Relaxed structures from a DFT study of Ti at the Σ5 (310)[001] symmetric tilt grain boundary in bcc Mo

They can include metastable forms and reference structures, such as a clean host or a free molecule. Learned potentials proposed many of the starting structures, and made any amorphous part.

A slab (Mo129Ti), relaxed in r2SCAN with the first 15 atoms held:
130
Lattice="7.8769 4.9818 0 -7.8769 4.9818 0 0 0 37.72" pbc="T T F"
Mo -1.161 1.522 17.173
Mo 1.989 1.522 17.173
Mo -2.737 6.504 17.173
Mo 0.414 6.504 17.173
Mo 3.565 6.504 17.173
Mo -4.721 4.457 18.357
Mo -1.57 4.457 18.357
Mo 1.581 4.457 18.357
Mo 4.732 4.457 18.357
Mo 0.005 9.439 18.357
Mo -1.973 1.498 19.564
Mo 1.178 1.498 19.564
Mo -3.548 6.48 19.564
Mo -0.397 6.48 19.564
Mo 2.754 6.48 19.564
Mo -2.828 3.41 6.493
Mo 0.323 3.41 6.493
Mo 3.474 3.41 6.493
Mo -1.252 8.392 6.493
Mo 1.898 8.392 6.493
Mo -1.255 1.574 7.282
Mo 1.896 1.574 7.282
Mo -2.831 6.556 7.282
Mo 0.32 6.556 7.282
Mo 3.471 6.556 7.282
Mo -4.407 4.508 8.246
Mo -1.256 4.508 8.246
Mo 1.895 4.508 8.246
Mo 5.046 4.508 8.246
Mo 0.319 9.49 8.246
Mo -2.828 2.501 9.29
Mo 0.322 2.501 9.29
Mo 3.473 2.501 9.29
Mo -1.253 7.483 9.29
Mo 1.898 7.483 9.29
Mo -5.98 5.489 10.257
Mo -2.829 5.489 10.257
Mo 0.322 5.489 10.257
Mo 3.472 5.489 10.257
Mo 6.623 5.489 10.257
Mo -4.402 3.507 11.27
Mo -1.251 3.507 11.27
Mo 1.9 3.507 11.27
Mo 5.05 3.507 11.27
Mo 0.324 8.489 11.27
Mo 0.318 1.517 12.265
Mo -4.408 6.499 12.265
Mo -1.257 6.499 12.265
Mo 1.893 6.499 12.265
Mo 5.044 6.499 12.265
Mo -5.983 4.507 13.257
Mo -2.833 4.507 13.257
Mo 0.318 4.507 13.257
Mo 3.469 4.507 13.257
Mo 6.62 4.507 13.257
Mo -1.254 2.521 14.249
Mo 1.897 2.521 14.249
Mo -2.83 7.503 14.249
Mo 0.321 7.503 14.248
Mo 3.472 7.503 14.249
Mo 0.327 0.512 15.246
Mo -4.399 5.494 15.247
Mo -1.249 5.494 15.247
Mo 1.902 5.494 15.247
Mo 5.053 5.493 15.247
Mo -2.841 3.52 16.249
Mo 0.309 3.52 16.249
Mo 3.46 3.521 16.249
Mo -1.266 8.502 16.249
Mo 1.885 8.502 16.249
Mo -3.455 3.493 20.468
Mo -0.304 3.493 20.468
Mo 2.847 3.494 20.468
Mo -1.879 8.475 20.465
Mo 1.271 8.476 20.469
Mo -0.317 0.48 21.476
Mo -5.043 5.462 21.471
Mo -1.892 5.463 21.473
Mo 1.258 5.463 21.471
Mo 4.409 5.462 21.476
Mo -1.886 2.494 22.485
Mo 1.266 2.495 22.484
Mo -3.46 7.474 22.485
Mo -0.31 7.474 22.485
Mo 2.84 7.476 22.484
Mo -6.608 4.481 23.465
Mo -3.457 4.478 23.462
Mo -0.305 4.477 23.462
Mo 2.847 4.481 23.464
Mo 5.997 4.479 23.459
Mo -0.306 1.488 24.463
Mo -5.03 6.469 24.455
Mo -1.881 6.47 24.458
Mo 1.268 6.47 24.455
Mo 4.422 6.47 24.463
Mo -5.039 3.484 25.463
Mo -1.887 3.487 25.459
Mo 1.264 3.484 25.464
Mo 4.415 3.484 25.459
Mo -0.312 8.466 25.459
Mo -3.462 5.476 26.45
Mo -0.309 5.477 26.45
Mo 5.992 5.472 26.448
Mo -6.618 5.471 26.461
Mo 2.848 5.47 26.46
Mo -3.456 2.479 27.46
Mo -0.305 2.479 27.46
Mo 2.847 2.471 27.453
Mo -1.88 7.469 27.472
Mo 1.269 7.453 27.453
Mo -5.027 4.471 28.431
Mo -1.879 4.47 28.424
Mo 1.267 4.47 28.431
Mo 4.414 4.473 28.425
Mo -0.297 9.454 28.425
Mo -1.88 1.462 29.478
Mo 1.269 1.499 29.478
Mo -3.462 6.471 29.459
Mo -0.297 6.471 29.46
Mo 2.848 6.481 29.478
Mo -3.466 3.545 30.446
Mo -0.3 3.546 30.447
Mo 2.861 3.56 30.427
Mo 1.248 8.543 30.428
Ti -1.884 8.5 30.491
Mo -0.257 0.492 31.225
Mo -1.879 5.343 31.225
Mo -5.004 5.369 31.23
Mo 1.247 5.367 31.231
Mo 4.377 5.478 31.224
